Relaxed point defects in SbKAc2Te2 (P-3m1)

Each is one defect in a periodic cell, named by the atoms that it adds and removes. Nearby atoms may have rearranged, and its site needn't be the most stable one. Unless it was free, the lattice is the bulk crystal's, which may come from another functional.

One interstitial Ac atom (Ac17K8Sb8Te16, charge +3), relaxed in r2SCAN+rVV10:
49
Lattice="-4.8061 -8.3245 0 -9.6123 0 0 0 0 -24.043" pbc="T T T"
Ac -9.582 -5.543 -22.59
Ac -4.785 -5.524 -22.263
Ac -7.174 -1.39 -22.268
Ac -2.418 -1.402 -22.257
Te -4.813 -2.779 -20.395
Te -12.059 -6.968 -20.27
Te -7.226 -6.922 -20.284
Te -9.604 -2.787 -20.28
Ac -9.671 -5.573 -18.829
K -0.006 -0.001 -17.871
K -6.776 -3.911 -17.817
K -2.885 -3.872 -17.796
K -4.797 -0.552 -17.8
Te -4.801 -5.577 -15.7
Te -9.597 -5.543 -15.74
Te -7.229 -1.37 -15.699
Te -2.358 -1.36 -15.693
Ac -12.05 -6.955 -13.806
Ac -7.178 -6.949 -13.803
Ac -4.808 -2.773 -13.81
Ac -9.609 -2.737 -13.804
Sb -9.608 -8.311 -11.959
Sb -12.002 -4.165 -11.961
Sb -7.21 -4.161 -11.953
Sb -14.413 -8.322 -11.929
Ac -9.618 -5.55 -9.975
Ac -4.811 -5.537 -9.953
Ac -7.204 -1.393 -9.953
Ac -2.421 -1.395 -9.953
Te -12.016 -6.936 -8.185
Te -7.209 -6.938 -8.188
Te -9.614 -2.773 -8.187
Te -4.807 -2.774 -8.161
K -14.411 -8.322 -6.107
K -9.608 -8.3 -6.087
K -11.993 -4.171 -6.087
K -7.227 -4.174 -6.087
Te -4.8 -5.558 -3.911
Te -7.208 -1.384 -3.914
Te -2.375 -1.374 -3.911
Te -9.61 -5.549 -3.837
Ac -7.17 -6.945 -2.151
Ac -4.78 -2.767 -2.207
Ac -9.593 -2.742 -2.151
Ac -12.029 -6.952 -2.147
Sb -7.16 -4.136 -0.134
Sb -2.44 -4.141 -0.131
Sb -4.805 -0.049 -0.132
Sb -0.007 -0.002 -0.05

One interstitial Ac atom (Ac17K8Sb8Te16, charge +2, atomic moments summing to 0.3 μB), loosely relaxed in r2SCAN+rVV10:
49
Lattice="-4.8061 -8.3245 0 -9.6123 0 0 0 0 -24.043" pbc="T T T"
Ac -9.579 -5.54 -22.565
Ac -4.784 -5.529 -22.28
Ac -7.179 -1.392 -22.278
Ac -2.418 -1.413 -22.254
Te -4.826 -2.789 -20.387
Te -12.08 -6.988 -20.294
Te -7.196 -6.928 -20.26
Te -9.578 -2.756 -20.269
Ac -9.684 -5.576 -18.905
K -6.8 -3.925 -17.857
K -9.61 -0.005 -17.916
K -2.879 -3.875 -17.839
K -4.796 -0.539 -17.85
Te -4.801 -5.567 -15.701
Te -9.612 -5.538 -15.744
Te -7.218 -1.373 -15.701
Te -2.368 -1.362 -15.697
Ac -12.04 -6.948 -13.822
Ac -7.191 -6.941 -13.823
Ac -4.807 -2.772 -13.814
Ac -9.61 -2.746 -13.823
Sb -9.608 -8.31 -11.953
Sb -12.004 -4.162 -11.954
Sb -7.211 -4.16 -11.951
Sb -4.804 -8.319 -11.94
Ac -9.618 -5.547 -9.968
Ac -4.811 -5.541 -9.956
Ac -7.21 -1.39 -9.955
Ac -2.415 -1.392 -9.953
Te -12.016 -6.935 -8.188
Te -7.209 -6.935 -8.184
Te -9.612 -2.772 -8.184
Te -4.809 -2.774 -8.172
K -14.406 -8.316 -6.059
K -9.609 -8.309 -6.043
K -12.002 -4.169 -6.044
K -7.213 -4.169 -6.034
Te -9.613 -5.551 -3.876
Te -4.785 -5.567 -3.894
Te -7.208 -1.376 -3.893
Te -2.367 -1.375 -3.918
Ac -4.782 -2.764 -2.168
Ac -12.015 -6.94 -2.102
Ac -7.201 -6.934 -2.114
Ac -9.603 -2.761 -2.119
Sb -7.141 -4.13 -0.162
Sb -2.442 -4.131 -0.119
Sb -4.787 -0.064 -0.129
Sb -0.013 -0.01 -0.066

Te in place of one Sb atom (Ac16K8Sb7Te17, charge +1), relaxed in r2SCAN+rVV10:
48
Lattice="-4.8061 -8.3245 0 -9.6123 0 0 0 0 -24.043" pbc="T T T"
Ac -9.616 -5.551 -22.065
Ac -4.81 -5.502 -22.032
Ac -7.173 -1.412 -22.032
Ac -2.461 -1.42 -22.026
Te -7.197 -6.95 -20.268
Te -12.034 -6.946 -20.264
Te -9.619 -2.757 -20.266
Te -4.812 -2.78 -20.204
K -9.612 -8.302 -17.97
K -12 -4.172 -17.974
K -7.233 -4.175 -17.971
K -0.006 -0.003 -17.978
Te -9.609 -5.548 -15.824
Te -4.804 -5.548 -15.831
Te -7.205 -1.388 -15.83
Te -2.4 -1.387 -15.829
Ac -12.015 -6.938 -13.978
Ac -7.205 -6.938 -13.976
Ac -9.61 -2.774 -13.977
Ac -4.803 -2.776 -13.98
Sb -12.016 -4.165 -12.023
Sb -7.21 -4.164 -12.023
Sb -9.612 -0.003 -12.024
Sb -4.806 -0.004 -12.023
Ac -9.616 -5.553 -10.068
Ac -4.809 -5.555 -10.071
Ac -7.214 -1.39 -10.07
Ac -2.403 -1.39 -10.071
Te -12.019 -6.939 -8.218
Te -7.214 -6.941 -8.218
Te -9.616 -2.78 -8.217
Te -4.81 -2.779 -8.226
K -14.412 -8.322 -6.074
K -7.185 -4.15 -6.08
K -2.422 -4.15 -6.081
K -4.806 -0.023 -6.081
Te -4.798 -5.569 -3.789
Te -9.603 -5.545 -3.848
Te -7.221 -1.373 -3.786
Te -2.384 -1.376 -3.791
Ac -11.957 -6.903 -2.027
Ac -7.243 -6.913 -2.023
Ac -9.609 -2.82 -2.023
Ac -4.801 -2.774 -1.991
Sb -7.21 -4.161 -0.007
Sb -2.402 -4.162 -0.005
Sb -4.805 0 -0.007
Te 0 0 -0.006

Te in place of one K atom (Ac16K7Sb8Te17, charge +1), loosely relaxed in r2SCAN+rVV10:
48
Lattice="-4.8061 -8.3245 0 -9.6123 0 0 0 0 -24.043" pbc="T T T"
Sb -9.625 -8.31 -24.038
Sb -4.816 -8.314 -24.021
Sb -7.231 -4.129 -24.001
Sb -2.391 -4.129 -24.001
Ac -9.621 -5.619 -22.087
Ac -7.183 -1.336 -22.084
Ac -2.45 -1.34 -22.082
Ac -4.817 -5.545 -22.049
Te -12.05 -6.937 -20.251
Te -7.207 -6.946 -20.256
Te -4.819 -2.758 -20.216
Te -9.627 -2.749 -20.123
K -9.623 -8.218 -18.18
K -7.12 -4.319 -18.031
K -2.508 -4.314 -18.027
Te -9.598 -1.436 -17.447
Te -7.07 -1.265 -15.922
Te -2.541 -1.299 -15.927
Te -9.627 -5.564 -15.826
Te -4.814 -5.539 -15.774
Ac -9.623 -2.771 -14.088
Ac -7.229 -6.868 -13.969
Ac -12.04 -6.851 -13.948
Ac -4.818 -2.832 -13.897
Sb -9.632 -8.311 -12.055
Sb -4.823 -8.32 -12.066
Sb -7.244 -4.118 -12.045
Sb -2.377 -4.098 -12.042
Ac -4.817 -5.525 -10.052
Ac -7.238 -1.35 -10.052
Ac -2.422 -1.347 -10.053
Ac -9.635 -5.525 -10.038
Te -12.032 -6.904 -8.24
Te -7.218 -6.894 -8.244
Te -4.824 -2.752 -8.248
Te -9.63 -2.747 -8.236
K -9.619 -8.299 -5.992
K -4.817 -8.296 -5.988
K -7.222 -4.127 -5.989
K -2.414 -4.128 -5.99
Te -9.616 -5.529 -3.786
Te -4.81 -5.52 -3.781
Te -7.206 -1.355 -3.785
Te -2.412 -1.356 -3.78
Ac -12.023 -6.907 -1.957
Ac -7.207 -6.906 -1.958
Ac -4.807 -2.759 -1.953
Ac -9.612 -2.752 -1.948

Te in place of one K atom (Ac16K7Sb8Te17, charge +3), relaxed in r2SCAN+rVV10:
48
Lattice="-4.8061 -8.3245 0 -9.6123 0 0 0 0 -24.043" pbc="T T T"
Sb -9.608 -0.012 -23.915
Sb -9.609 -8.27 -23.843
Sb -11.932 -4.22 -23.822
Sb -7.274 -4.21 -23.812
Ac -4.791 -5.548 -21.996
Ac -7.181 -1.393 -22.005
Ac -2.401 -1.398 -22.009
Ac -9.606 -5.612 -21.935
Te -4.8 -2.781 -20.163
Te -12.167 -7.03 -19.957
Te -7.003 -7.072 -19.921
Te -9.615 -2.452 -19.854
K -7.207 -4.179 -18.022
K -2.412 -4.174 -18.022
Te -9.639 -0.057 -18.017
K -4.818 -0.007 -18.026
Te -2.129 -1.225 -16.201
Te -4.809 -5.727 -16.082
Te -7.443 -1.255 -16.137
Te -9.624 -5.549 -15.872
Ac -4.885 -2.829 -14.096
Ac -12.044 -6.934 -14.05
Ac -7.239 -6.932 -14.04
Ac -9.643 -2.793 -14.032
Sb -7.185 -4.137 -12.199
Sb -2.502 -4.123 -12.218
Sb -4.829 -0.094 -12.238
Sb -0.027 -0.009 -12.122
Ac -9.666 -5.578 -10.151
Ac -4.846 -5.568 -10.098
Ac -7.247 -1.399 -10.106
Ac -2.447 -1.403 -10.12
Te -12.024 -6.942 -8.316
Te -7.272 -6.934 -8.335
Te -9.642 -2.83 -8.343
Te -4.835 -2.785 -8.29
K -7.227 -4.176 -6.002
K -2.416 -4.168 -5.995
K -4.817 -0.018 -5.994
K -0.019 -0.021 -5.996
Te -9.609 -5.562 -3.703
Te -4.807 -5.538 -3.668
Te -7.177 -1.427 -3.66
Te -2.432 -1.419 -3.651
Ac -12.004 -6.951 -1.89
Ac -7.195 -6.945 -1.884
Ac -9.599 -2.788 -1.876
Ac -4.793 -2.798 -1.837

Te in place of one K atom (Ac16K7Sb8Te17, charge -1), loosely relaxed in r2SCAN+rVV10:
48
Lattice="-4.8061 -8.3245 0 -9.6123 0 0 0 0 -24.043" pbc="T T T"
Ac -9.619 -5.52 -22.138
Ac -4.828 -5.513 -22.124
Ac -2.394 -1.354 -22.095
Ac -7.238 -1.346 -22.099
Te -12.059 -6.865 -20.355
Te -7.204 -6.887 -20.332
Te -9.607 -2.764 -20.328
Te -4.816 -2.735 -20.301
K -9.697 -8.099 -18.278
K -11.975 -4.096 -18.05
K -7.202 -4.105 -18.049
Te -9.817 -0.9 -16.422
Te -3.073 -1.373 -15.972
Te -6.805 -1.316 -15.895
Te -9.584 -5.548 -15.806
Te -4.715 -5.344 -15.772
Ac -7.079 -7.055 -14.152
Ac -12.046 -6.976 -14.043
Ac -9.619 -2.87 -13.921
Ac -4.871 -2.859 -13.716
Sb -9.592 -8.298 -11.97
Sb -7.251 -4.269 -11.953
Sb -9.603 -0.042 -11.96
Sb -12.004 -4.214 -11.949
Ac -9.629 -5.598 -10.005
Ac -4.813 -5.613 -10.014
Ac -7.199 -1.416 -10.05
Ac -2.401 -1.398 -10.036
Te -12.03 -6.984 -8.177
Te -7.219 -6.963 -8.168
Te -9.612 -2.791 -8.196
Te -4.81 -2.812 -8.204
K -12.012 -4.165 -6.023
K -7.211 -4.156 -6.016
K -9.614 -0.01 -6.014
K -4.81 -0.016 -6.011
Te -4.799 -5.536 -3.856
Te -7.208 -1.361 -3.852
Te -2.392 -1.364 -3.858
Te -9.609 -5.53 -3.85
Ac -12.016 -6.911 -2.002
Ac -7.21 -6.912 -2.005
Ac -9.613 -2.75 -2.007
Ac -4.802 -2.754 -2.014
Sb -9.611 -8.317 -0.077
Sb -4.81 -8.295 -0.068
Sb -7.207 -4.12 -0.087
Sb -2.409 -4.122 -0.079

Te in place of one K atom (Ac16K7Sb8Te17, charge +2, atomic moments summing to 0.6 μB), relaxed in r2SCAN+rVV10:
48
Lattice="-4.8061 -8.3245 0 -9.6123 0 0 0 0 -24.043" pbc="T T T"
Sb -4.884 -8.298 -23.956
Sb -9.721 -8.232 -23.913
Sb -7.354 -4.146 -23.89
Sb -2.477 -4.123 -23.901
Ac -9.738 -5.528 -22.011
Ac -4.914 -5.519 -22.013
Ac -7.271 -1.358 -22.03
Ac -2.508 -1.31 -22.024
Te -7.353 -6.871 -20.177
Te -4.867 -2.755 -20.191
Te -12.263 -7.006 -19.987
Te -9.693 -2.404 -19.886
K -7.205 -4.18 -18.016
K -2.416 -4.18 -18.02
Te -9.641 -0.059 -18.017
K -4.827 0.001 -18.026
Te -2.06 -1.262 -16.156
Te -4.73 -5.802 -16.045
Te -7.088 -1.469 -15.875
Te -9.563 -5.575 -15.845
Ac -11.93 -7.032 -14.029
Ac -7.158 -6.971 -14.01
Ac -4.752 -2.886 -14.022
Ac -9.517 -2.824 -14.015
Sb -11.962 -4.217 -12.144
Sb -7.096 -4.199 -12.127
Sb -4.714 -0.125 -12.144
Sb -9.558 -0.048 -12.081
Ac -9.565 -5.624 -10.113
Ac -4.756 -5.612 -10.077
Ac -2.349 -1.457 -10.096
Ac -7.168 -1.437 -10.082
Te -11.954 -6.98 -8.284
Te -7.179 -6.989 -8.289
Te -9.563 -2.859 -8.297
Te -4.769 -2.819 -8.266
K -7.225 -4.177 -6.003
K -2.414 -4.17 -5.998
K -4.817 -0.014 -5.997
K -0.017 -0.023 -5.999
Te -9.676 -5.528 -3.73
Te -4.883 -5.502 -3.715
Te -7.267 -1.366 -3.709
Te -2.495 -1.372 -3.701
Ac -12.098 -6.894 -1.914
Ac -7.273 -6.905 -1.914
Ac -9.687 -2.743 -1.903
Ac -4.887 -2.743 -1.884

Te in place of one Ac atom (Ac15K8Sb8Te17, charge +1), loosely relaxed in r2SCAN+rVV10:
48
Lattice="-4.8061 -8.3245 0 -9.6123 0 0 0 0 -24.043" pbc="T T T"
Sb -4.823 -0.016 -24.018
Sb -4.832 -8.227 -23.942
Sb -7.14 -4.234 -23.948
Sb -2.519 -4.229 -23.938
Te -4.898 -5.599 -22.438
Ac -9.648 -5.59 -21.982
Ac -2.443 -1.406 -21.99
Ac -7.165 -1.363 -21.913
Te -12.189 -6.832 -20.357
Te -7.013 -6.83 -20.423
Te -4.795 -2.974 -20.357
Te -9.613 -2.786 -20.225
K -4.815 -8.295 -18.003
K -7.182 -4.192 -18.006
K -2.427 -4.18 -17.988
K -4.821 -0.016 -18.019
Te -9.606 -5.564 -15.85
Te -2.41 -1.381 -15.852
Te -4.802 -5.551 -15.814
Te -7.199 -1.387 -15.85
Ac -12.012 -6.94 -13.98
Ac -7.209 -6.941 -13.981
Ac -9.613 -2.78 -13.995
Ac -4.803 -2.776 -13.979
Sb -12.017 -4.167 -12.02
Sb -7.215 -4.166 -12.025
Sb -9.615 -0.009 -12.026
Sb -4.81 -0.004 -12.019
Ac -9.618 -5.554 -10.063
Ac -4.816 -5.558 -10.064
Ac -7.22 -1.395 -10.065
Ac -2.408 -1.393 -10.064
Te -12.024 -6.946 -8.206
Te -7.222 -6.946 -8.202
Te -9.623 -2.782 -8.206
Te -4.817 -2.78 -8.206
K -7.212 -4.168 -6.04
K -2.416 -4.172 -6.044
K -4.817 -0.008 -6.034
K -0.004 -0.003 -6.04
Te -4.816 -5.561 -3.761
Te -9.623 -5.486 -3.737
Te -7.279 -1.429 -3.721
Te -2.351 -1.431 -3.741
Ac -12.01 -6.951 -1.963
Ac -7.231 -6.955 -1.967
Ac -4.811 -2.77 -1.965
Ac -9.635 -2.791 -1.88

Te in place of one Ac atom (Ac15K8Sb8Te17, charge -1), relaxed in r2SCAN+rVV10:
48
Lattice="-4.8061 -8.3245 0 -9.6123 0 0 0 0 -24.043" pbc="T T T"
Sb -7.099 -4.273 -23.983
Ac -2.265 -1.491 -22.329
Ac -9.719 -5.627 -22.045
Ac -7.227 -1.322 -22.038
Te -5.981 -4.873 -21.435
Te -7.473 -7.313 -20.258
Te -12.069 -6.934 -20.226
Te -9.643 -2.802 -20.248
Te -4.611 -2.335 -20.228
K -4.839 -8.307 -18.16
K -7.188 -4.15 -18.162
K -2.438 -4.163 -18.153
K -9.801 -8.178 -17.931
Te -9.608 -5.475 -15.803
Te -4.804 -5.525 -15.85
Te -7.245 -1.376 -15.81
Te -2.41 -1.357 -15.831
Ac -12.014 -6.907 -14.003
Ac -7.205 -6.903 -14.009
Ac -9.624 -2.733 -13.985
Ac -4.808 -2.748 -14.011
Sb -9.607 -8.3 -12.031
Sb -4.806 -8.294 -12.022
Sb -7.205 -4.14 -12.016
Sb -2.405 -4.141 -12.02
Ac -9.603 -5.539 -10.055
Ac -7.198 -1.369 -10.057
Ac -2.398 -1.37 -10.054
Ac -4.799 -5.535 -10.049
Te -11.997 -6.931 -8.228
Te -7.193 -6.934 -8.228
Te -9.596 -2.769 -8.235
Te -4.788 -2.767 -8.231
K -11.945 -4.225 -5.971
K -7.153 -4.198 -5.979
K -9.54 -0.044 -5.976
K -4.755 -0.035 -5.969
Te -4.74 -5.616 -3.854
Te -2.304 -1.475 -3.87
Te -9.459 -5.635 -3.815
Te -7.088 -1.483 -3.831
Ac -7.091 -7.08 -1.95
Ac -4.662 -2.865 -1.959
Ac -9.551 -2.841 -1.974
Ac -11.957 -7 -1.943
Sb -11.923 -4.246 -0.12
Sb -9.504 -0.085 -0.116
Sb -4.76 -0.073 -0.067

Te in place of one Ac atom (Ac15K8Sb8Te17, charge -3), loosely relaxed in r2SCAN+rVV10:
48
Lattice="-4.8061 -8.3245 0 -9.6123 0 0 0 0 -24.043" pbc="T T T"
Ac -9.605 -5.361 -22.339
Ac -7.264 -1.283 -22.07
Ac -2.399 -1.317 -22.068
Te -4.789 -6.817 -20.859
Te -4.815 -2.697 -20.344
Te -11.421 -6.985 -20.177
Te -7.768 -7.007 -20.186
Te -9.642 -2.826 -20.221
K -7.098 -4.247 -18.286
K -2.524 -4.235 -18.254
K -9.635 -0.162 -17.997
K -4.795 -0.282 -17.89
Te -9.6 -5.574 -15.825
Te -4.812 -5.595 -15.848
Te -7.227 -1.474 -15.787
Te -2.379 -1.465 -15.754
Ac -12.021 -6.961 -14.011
Ac -7.222 -6.954 -13.996
Ac -9.619 -2.829 -13.958
Ac -4.822 -2.825 -13.969
Sb -12.027 -4.2 -12.02
Sb -7.213 -4.189 -12
Sb -9.61 -0.016 -12.02
Sb -4.82 -0.028 -12.031
Ac -9.615 -5.573 -10.061
Ac -4.814 -5.567 -10.061
Ac -7.213 -1.4 -10.064
Ac -2.405 -1.401 -10.067
Te -12.04 -6.926 -8.23
Te -7.229 -6.936 -8.24
Te -9.636 -2.778 -8.24
Te -4.82 -2.763 -8.231
K -9.63 -8.254 -5.984
K -4.816 -8.265 -5.963
K -7.215 -4.095 -5.965
K -2.415 -4.088 -5.963
Te -9.613 -5.453 -3.899
Te -4.81 -5.446 -3.877
Te -7.184 -1.257 -3.894
Te -2.443 -1.241 -3.884
Ac -9.632 -2.645 -2.003
Ac -12.057 -6.806 -1.928
Ac -7.21 -6.792 -1.931
Ac -4.824 -2.688 -1.924
Sb -9.624 -8.233 -0.079
Sb -4.815 -8.206 -0.099
Sb -7.227 -3.999 -0.114
Sb -2.399 -4.017 -0.126

Sb in place of one K atom (Ac16K7Sb9Te16, charge +2), relaxed in r2SCAN+rVV10:
48
Lattice="-4.8061 -8.3245 0 -9.6123 0 0 0 0 -24.043" pbc="T T T"
Sb -9.61 -0.02 -23.954
Sb -9.612 -8.283 -23.884
Sb -11.955 -4.211 -23.876
Sb -7.262 -4.209 -23.867
Ac -4.798 -5.567 -22.012
Ac -7.192 -1.4 -22.024
Ac -2.398 -1.396 -22.018
Ac -9.619 -5.604 -21.94
Te -4.801 -2.791 -20.196
Te -7.055 -7.055 -19.992
Te -12.141 -7.031 -20.026
Te -9.618 -2.536 -19.916
K -4.82 -0.008 -18.058
K -12.035 -4.201 -18.047
K -7.184 -4.19 -18.043
Sb -9.652 -0.158 -18.047
Te -2.192 -1.274 -16.165
Te -7.401 -1.278 -16.133
Te -4.803 -5.667 -16.047
Te -9.61 -5.548 -15.908
Ac -4.829 -2.797 -14.15
Ac -12.031 -6.92 -14.092
Ac -7.214 -6.92 -14.083
Ac -9.62 -2.787 -14.074
Sb -7.166 -4.128 -12.216
Sb -2.461 -4.121 -12.219
Sb -4.811 -0.054 -12.232
Sb -0.004 0 -12.15
Ac -9.635 -5.552 -10.193
Ac -2.421 -1.391 -10.162
Ac -4.818 -5.55 -10.146
Ac -7.22 -1.387 -10.15
Te -7.241 -6.926 -8.354
Te -9.619 -2.801 -8.354
Te -12.005 -6.928 -8.346
Te -4.81 -2.774 -8.312
K -12.014 -4.164 -6.027
K -7.214 -4.167 -6.028
K -9.616 -0.014 -6.025
K -4.806 -0.013 -6.025
Te -9.606 -5.567 -3.741
Te -4.805 -5.547 -3.714
Te -7.184 -1.42 -3.701
Te -2.423 -1.418 -3.701
Ac -7.199 -6.951 -1.907
Ac -12.003 -6.949 -1.906
Ac -9.603 -2.796 -1.897
Ac -4.794 -2.798 -1.861

Sb in place of one K atom (Ac16K7Sb9Te16, charge -2), loosely relaxed in r2SCAN+rVV10:
48
Lattice="-4.8061 -8.3245 0 -9.6123 0 0 0 0 -24.043" pbc="T T T"
Ac -9.544 -5.555 -22.327
Ac -7.194 -1.398 -22.074
Ac -2.324 -1.355 -21.995
Ac -4.802 -5.771 -21.908
Te -7.482 -6.897 -20.258
Te -4.812 -2.836 -20.276
Te -11.734 -6.535 -20.201
Te -9.871 -3.117 -20.215
Sb -8.88 -0.322 -19.585
K -7.298 -4.073 -18.102
K -4.927 -0.041 -18.089
K -2.547 -4.089 -17.924
Te -9.641 -5.535 -15.784
Te -4.856 -5.526 -15.743
Te -7.223 -1.386 -15.727
Te -2.439 -1.354 -15.748
Ac -12.048 -6.927 -13.988
Ac -7.229 -6.923 -13.984
Ac -4.823 -2.757 -13.952
Ac -9.634 -2.746 -13.991
Sb -9.641 -8.299 -11.954
Sb -4.833 -8.313 -11.969
Sb -7.248 -4.156 -11.955
Sb -2.417 -4.157 -11.955
Ac -9.635 -5.54 -10.015
Ac -4.831 -5.543 -10.026
Ac -7.232 -1.381 -10.028
Ac -2.427 -1.375 -10.023
Te -12.047 -6.94 -8.181
Te -7.233 -6.933 -8.178
Te -9.637 -2.761 -8.181
Te -4.83 -2.772 -8.188
K -12.017 -4.177 -5.963
K -7.216 -4.16 -5.954
K -4.817 -0.019 -5.953
K -0.007 -0.007 -5.951
Te -9.591 -5.575 -3.841
Te -4.791 -5.557 -3.845
Te -7.203 -1.401 -3.826
Te -2.379 -1.417 -3.844
Ac -7.185 -6.971 -1.964
Ac -12.02 -6.948 -1.948
Ac -9.615 -2.815 -1.939
Ac -4.793 -2.792 -1.944
Sb -7.123 -4.192 -0.057
Sb -9.595 -0.038 -0.095
Sb -4.778 -0.04 -0.058
Sb -2.447 -4.166 -0.049

Sb in place of one K atom (Ac16K7Sb9Te16, charge +1, atomic moments summing to 0.4 μB), relaxed in r2SCAN+rVV10:
48
Lattice="-4.8061 -8.3245 0 -9.6123 0 0 0 0 -24.043" pbc="T T T"
Sb -9.598 -8.31 -24.028
Sb -11.981 -4.152 -23.999
Sb -7.209 -4.148 -24.002
Sb -9.595 0 -24.025
Ac -9.598 -5.611 -22.072
Ac -4.794 -5.559 -22.057
Ac -7.169 -1.355 -22.093
Ac -2.41 -1.355 -22.087
Te -12.032 -6.959 -20.237
Te -7.179 -6.964 -20.227
Te -4.795 -2.764 -20.235
Te -9.603 -2.727 -20.095
K -9.616 -8.256 -18.148
K -7.124 -4.275 -18.066
K -2.481 -4.279 -18.066
Sb -9.622 -0.972 -17.711
Te -7.203 -1.33 -15.992
Te -2.44 -1.337 -15.983
Te -9.621 -5.522 -15.879
Te -4.811 -5.557 -15.846
Ac -9.629 -2.771 -14.055
Ac -12.033 -6.889 -14.027
Ac -7.23 -6.887 -14.029
Ac -4.832 -2.816 -13.994
Sb -4.823 -8.314 -12.109
Sb -7.232 -4.127 -12.1
Sb -2.415 -4.121 -12.103
Sb -4.829 -0.004 -12.116
Ac -9.639 -5.536 -10.097
Ac -4.831 -5.535 -10.092
Ac -7.239 -1.361 -10.097
Ac -2.427 -1.357 -10.1
Te -12.033 -6.91 -8.281
Te -7.229 -6.905 -8.28
Te -9.634 -2.758 -8.287
Te -4.824 -2.755 -8.282
K -9.617 -8.312 -6.014
K -4.812 -8.314 -6.015
K -7.216 -4.14 -6.017
K -2.405 -4.136 -6.012
Te -9.592 -5.539 -3.791
Te -4.788 -5.53 -3.787
Te -7.186 -1.373 -3.786
Te -2.391 -1.37 -3.786
Ac -11.998 -6.921 -1.959
Ac -7.181 -6.921 -1.961
Ac -9.592 -2.763 -1.949
Ac -4.782 -2.768 -1.949

Sb in place of one K atom (Ac16K7Sb9Te16, charge -1, atomic moments summing to 0.4 μB), loosely relaxed in r2SCAN+rVV10:
48
Lattice="-4.8061 -8.3245 0 -9.6123 0 0 0 0 -24.043" pbc="T T T"
Ac -9.521 -5.598 -22.293
Ac -7.248 -1.368 -22.051
Ac -2.347 -1.42 -22.061
Ac -4.768 -5.669 -22.014
Te -4.839 -2.793 -20.273
Te -7.309 -6.963 -20.235
Te -11.782 -6.557 -20.161
Te -9.852 -3.106 -20.186
Sb -9.114 -0.229 -19.579
K -7.252 -4.142 -18.009
K -4.862 -0.015 -17.996
K -2.544 -4.075 -17.867
Te -9.642 -5.533 -15.779
Te -4.851 -5.536 -15.744
Te -7.224 -1.383 -15.747
Te -2.435 -1.351 -15.744
Ac -12.051 -6.93 -13.977
Ac -7.229 -6.922 -13.966
Ac -9.635 -2.743 -13.979
Ac -4.827 -2.76 -13.945
Sb -9.645 -8.302 -11.961
Sb -4.834 -8.314 -11.973
Sb -7.25 -4.153 -11.961
Sb -2.418 -4.16 -11.966
Ac -9.637 -5.543 -10.024
Ac -4.831 -5.54 -10.036
Ac -7.235 -1.381 -10.031
Ac -2.43 -1.382 -10.035
Te -12.049 -6.936 -8.181
Te -7.229 -6.94 -8.185
Te -9.642 -2.767 -8.181
Te -4.831 -2.773 -8.189
K -12.02 -4.174 -6.004
K -7.217 -4.173 -6.006
K -9.617 -0.012 -5.999
K -4.813 -0.011 -6.003
Te -9.592 -5.571 -3.819
Te -4.794 -5.571 -3.83
Te -7.189 -1.416 -3.824
Te -2.384 -1.409 -3.823
Ac -12.01 -6.964 -1.98
Ac -7.183 -6.967 -1.984
Ac -9.6 -2.799 -1.97
Ac -4.776 -2.808 -1.983
Sb -9.603 -0.025 -0.083
Sb -12.022 -4.193 -0.05
Sb -7.14 -4.156 -0.027
Sb -4.799 -0.063 -0.036

Sb in place of one Ac atom (Ac15K8Sb9Te16, charge +1, atomic moments summing to 0.5 μB), loosely relaxed in r2SCAN+rVV10:
48
Lattice="-4.8061 -8.3245 0 -9.6123 0 0 0 0 -24.043" pbc="T T T"
Sb -9.623 -8.319 -24.011
Sb -4.822 -8.236 -23.959
Sb -7.151 -4.202 -23.961
Sb -2.495 -4.2 -23.939
Sb -4.851 -5.52 -22.382
Ac -9.624 -5.565 -21.998
Ac -7.181 -1.352 -21.965
Ac -2.419 -1.372 -22.014
Te -12.142 -6.832 -20.354
Te -7.055 -6.844 -20.413
Te -4.78 -2.947 -20.386
Te -9.6 -2.761 -20.221
K -9.588 -8.303 -18.127
K -4.799 -8.263 -18.06
K -7.155 -4.18 -18.061
K -2.417 -4.165 -18.048
Te -7.186 -1.37 -15.853
Te -9.594 -5.546 -15.845
Te -4.79 -5.535 -15.813
Te -2.395 -1.367 -15.846
Ac -11.996 -6.93 -14.014
Ac -7.198 -6.928 -14.01
Ac -9.596 -2.762 -14.03
Ac -4.792 -2.757 -14.015
Sb -14.413 -8.321 -12.022
Sb -9.609 -8.318 -12.017
Sb -12.009 -4.153 -12.025
Sb -7.208 -4.152 -12.024
Ac -9.618 -5.546 -10.034
Ac -4.813 -5.547 -10.035
Ac -7.217 -1.386 -10.032
Ac -2.41 -1.385 -10.032
Te -12.024 -6.939 -8.205
Te -7.22 -6.937 -8.204
Te -9.623 -2.777 -8.206
Te -4.817 -2.775 -8.203
K -9.623 -8.321 -5.967
K -7.225 -4.158 -5.988
K -2.411 -4.161 -5.99
K -0.009 0 -5.991
Te -9.622 -5.499 -3.713
Te -4.81 -5.541 -3.743
Te -7.258 -1.403 -3.71
Te -2.372 -1.405 -3.725
Ac -12.018 -6.934 -1.916
Ac -7.215 -6.934 -1.924
Ac -4.812 -2.762 -1.921
Ac -9.626 -2.768 -1.836
